Relaxed surfaces of MgRh3Te6 (R-3)

Miller indices refer to the conventional cell with roughly a = 7.0 Å, c = 17.2 Å. A slab's termination, or an adsorbate's site, needn't be the most stable one. Unless it was free, the lattice is the bulk crystal's, which may come from another functional.

A (0001) slab with C added as an adsorbate (1 C, 4 Mg, 12 Rh and 24 Te atoms), relaxed in RPBE with the first 27 atoms held:
41
Lattice="7.1656 0 0 0 12.4111 0 0 0 25.9372" pbc="T T F"
Mg 0.018 -0.001 6.166
Te 1.193 2.156 7.51
Te 4.819 4.153 7.545
Te 4.773 8.282 7.541
Te 1.248 10.283 7.506
Te 4.707 12.384 7.494
Te 1.182 6.167 7.551
Rh 3.599 2.092 8.805
Rh 3.589 6.207 8.836
Rh 7.153 8.246 8.817
Rh 7.144 4.155 8.928
Rh 3.609 10.319 8.892
Rh 7.16 12.408 8.863
Te 2.334 0.1 10.147
Te 5.901 1.987 10.132
Te 2.507 4.138 10.13
Te 5.948 6.276 10.106
Te 2.362 8.198 10.123
Te 6.049 10.323 10.123
Mg 0.023 4.112 11.724
Mg 3.56 10.368 11.714
Te 4.847 0.081 13.305
Te 1.249 1.969 13.29
Te 4.7 4.157 13.314
Te 1.221 6.282 13.315
Te 4.8 8.204 13.332
Te 1.076 10.341 13.307
Rh 3.618 10.332 14.512
Rh 7.149 0.004 14.629
Rh 3.586 2.082 14.599
Rh 7.026 4.184 14.578
Rh 0.018 8.379 14.682
Rh 3.935 6.161 14.876
C 5.758 5.455 15.29
Te 2.437 8.339 15.901
Te 5.926 10.422 15.912
Te 2.393 12.336 15.915
Te 6.024 2.067 15.978
Te 2.33 4.171 16.039
Te 5.954 7.023 16.671
Mg 3.548 2.043 17.346

A (0001) slab with C added as an adsorbate (1 C, 4 Mg, 12 Rh and 24 Te atoms), relaxed in RPBE with the first 27 atoms held:
41
Lattice="7.1656 0 0 0 12.4111 0 0 0 25.9372" pbc="T T F"
Mg 0.018 -0.001 6.166
Te 1.193 2.156 7.51
Te 4.819 4.153 7.545
Te 4.773 8.282 7.541
Te 1.248 10.283 7.506
Te 4.707 12.384 7.494
Te 1.182 6.167 7.551
Rh 3.599 2.092 8.805
Rh 3.589 6.207 8.836
Rh 7.153 8.246 8.817
Rh 7.144 4.155 8.928
Rh 3.609 10.319 8.892
Rh 7.16 12.408 8.863
Te 2.334 0.1 10.147
Te 5.901 1.987 10.132
Te 2.507 4.138 10.13
Te 5.948 6.276 10.106
Te 2.362 8.198 10.123
Te 6.049 10.323 10.123
Mg 0.023 4.112 11.724
Mg 3.56 10.368 11.714
Te 4.847 0.081 13.305
Te 1.249 1.969 13.29
Te 4.7 4.157 13.314
Te 1.221 6.282 13.315
Te 4.8 8.204 13.332
Te 1.076 10.341 13.307
Rh 7.159 4.13 14.534
Rh 0 0.003 14.632
Rh 3.61 2.075 14.581
Rh 3.675 10.37 14.606
Rh 3.657 6.189 14.696
Rh 7.103 8.272 14.739
C 1.391 8.288 15.763
Te 6.063 2.095 15.947
Te 2.408 12.354 15.94
Te 2.353 4.168 15.95
Te 5.998 6.061 15.976
Te 5.961 10.463 15.992
Te 3.238 8.298 16.474
Mg 3.608 2.068 17.313

A (0001) slab with C added as an adsorbate (1 C, 4 Mg, 12 Rh and 24 Te atoms), relaxed in RPBE with the first 27 atoms held:
41
Lattice="7.1656 0 0 0 12.4111 0 0 0 25.9372" pbc="T T F"
Mg 0.018 -0.001 6.166
Te 1.193 2.156 7.51
Te 4.819 4.153 7.545
Te 4.773 8.282 7.541
Te 1.248 10.283 7.506
Te 4.707 12.384 7.494
Te 1.182 6.167 7.551
Rh 3.599 2.092 8.805
Rh 3.589 6.207 8.836
Rh 7.153 8.246 8.817
Rh 7.144 4.155 8.928
Rh 3.609 10.319 8.892
Rh 7.16 12.408 8.863
Te 2.334 0.1 10.147
Te 5.901 1.987 10.132
Te 2.507 4.138 10.13
Te 5.948 6.276 10.106
Te 2.362 8.198 10.123
Te 6.049 10.323 10.123
Mg 0.023 4.112 11.724
Mg 3.56 10.368 11.714
Te 4.847 0.081 13.305
Te 1.249 1.969 13.29
Te 4.7 4.157 13.314
Te 1.221 6.282 13.315
Te 4.8 8.204 13.332
Te 1.076 10.341 13.307
Rh 3.62 2.034 14.55
Rh 3.611 10.394 14.453
Rh 0.003 4.094 14.589
Rh 7.119 8.351 14.693
Rh 7.145 12.407 14.658
Rh 3.479 6.368 14.791
C 6.97 5.5 15.824
Te 2.35 8.515 15.922
Te 5.907 10.43 15.922
Te 5.825 2.069 16.033
Te 2.46 12.298 16.039
Mg 1.452 2.406 16.184
Te 5.531 6.849 16.436
Te 1.798 5.171 16.689

A (0001) slab (4 Mg, 12 Rh and 24 Te atoms), relaxed in RPBE with the first 27 atoms held:
40
Lattice="7.1656 0 0 0 12.4111 0 0 0 25.9372" pbc="T T F"
Mg 0.018 -0.001 6.166
Te 1.193 2.156 7.51
Te 4.819 4.153 7.545
Te 4.773 8.282 7.541
Te 1.248 10.283 7.506
Te 4.707 12.384 7.494
Te 1.182 6.167 7.551
Rh 3.599 2.092 8.805
Rh 3.589 6.207 8.836
Rh 7.153 8.246 8.817
Rh 7.144 4.155 8.928
Rh 3.609 10.319 8.892
Rh 7.16 12.408 8.863
Te 2.334 0.1 10.147
Te 5.901 1.987 10.132
Te 2.507 4.138 10.13
Te 5.948 6.276 10.106
Te 2.362 8.198 10.123
Te 6.049 10.323 10.123
Mg 0.023 4.112 11.724
Mg 3.56 10.368 11.714
Te 4.847 0.081 13.305
Te 1.249 1.969 13.29
Te 4.7 4.157 13.314
Te 1.221 6.282 13.315
Te 4.8 8.204 13.332
Te 1.076 10.341 13.307
Rh 3.604 10.325 14.514
Rh 3.586 2.073 14.574
Rh 7.138 4.165 14.554
Rh 3.599 6.236 14.621
Rh 7.16 8.274 14.605
Rh 7.145 12.389 14.633
Te 6.032 2.1 15.944
Te 2.338 4.191 15.926
Te 5.973 6.202 15.901
Te 2.403 8.313 15.885
Te 5.929 10.329 15.894
Te 2.386 12.326 15.926
Mg 3.56 2.065 17.282

A (0001) slab with CH3 added as an adsorbate (1 C, 3 H, 4 Mg, 12 Rh and 24 Te atoms), relaxed in RPBE with the first 27 atoms held:
44
Lattice="7.1656 0 0 0 12.4111 0 0 0 25.9372" pbc="T T F"
Mg 0.018 -0.001 6.166
Te 1.193 2.156 7.51
Te 4.819 4.153 7.545
Te 4.773 8.282 7.541
Te 1.248 10.283 7.506
Te 4.707 12.384 7.494
Te 1.182 6.167 7.551
Rh 3.599 2.092 8.805
Rh 3.589 6.207 8.836
Rh 7.153 8.246 8.817
Rh 7.144 4.155 8.928
Rh 3.609 10.319 8.892
Rh 7.16 12.408 8.863
Te 2.334 0.1 10.147
Te 5.901 1.987 10.132
Te 2.507 4.138 10.13
Te 5.948 6.276 10.106
Te 2.362 8.198 10.123
Te 6.049 10.323 10.123
Mg 0.023 4.112 11.724
Mg 3.56 10.368 11.714
Te 4.847 0.081 13.305
Te 1.249 1.969 13.29
Te 4.7 4.157 13.314
Te 1.221 6.282 13.315
Te 4.8 8.204 13.332
Te 1.076 10.341 13.307
Rh 7.156 4.148 14.502
Rh 3.586 10.334 14.487
Rh 3.59 2.071 14.628
Rh 3.579 6.224 14.607
Rh 7.151 8.272 14.604
Rh 7.162 12.398 14.599
Te 6.048 2.1 15.896
Te 2.323 4.191 15.89
Te 5.977 6.181 15.873
Te 2.395 8.314 15.864
Te 5.924 10.339 15.872
Te 2.384 12.322 15.89
Mg 3.573 2.065 17.55
C 3.58 2.077 19.665
H 4.083 2.978 20.046
H 4.108 1.194 20.054
H 2.55 2.065 20.052

A (0001) slab with CH3 added as an adsorbate (1 C, 3 H, 4 Mg, 12 Rh and 24 Te atoms), relaxed in RPBE with the first 27 atoms held:
44
Lattice="7.1656 0 0 0 12.4111 0 0 0 25.9372" pbc="T T F"
Mg 0.018 -0.001 6.166
Te 1.193 2.156 7.51
Te 4.819 4.153 7.545
Te 4.773 8.282 7.541
Te 1.248 10.283 7.506
Te 4.707 12.384 7.494
Te 1.182 6.167 7.551
Rh 3.599 2.092 8.805
Rh 3.589 6.207 8.836
Rh 7.153 8.246 8.817
Rh 7.144 4.155 8.928
Rh 3.609 10.319 8.892
Rh 7.16 12.408 8.863
Te 2.334 0.1 10.147
Te 5.901 1.987 10.132
Te 2.507 4.138 10.13
Te 5.948 6.276 10.106
Te 2.362 8.198 10.123
Te 6.049 10.323 10.123
Mg 0.023 4.112 11.724
Mg 3.56 10.368 11.714
Te 4.847 0.081 13.305
Te 1.249 1.969 13.29
Te 4.7 4.157 13.314
Te 1.221 6.282 13.315
Te 4.8 8.204 13.332
Te 1.076 10.341 13.307
Rh 3.591 2.076 14.583
Rh 7.14 4.159 14.553
Rh 7.12 8.275 14.647
Rh 3.614 10.355 14.564
Rh 7.148 12.391 14.64
Rh 3.612 6.202 14.661
Te 2.395 8.308 15.815
Te 6.046 2.095 15.947
Te 2.338 4.177 15.938
Te 5.98 6.175 15.936
Te 5.932 10.351 15.933
Te 2.393 12.355 15.931
Mg 3.597 2.074 17.299
C 2.462 8.412 18.016
H 3.506 8.528 18.318
H 1.864 9.273 18.328
H 2.039 7.48 18.404
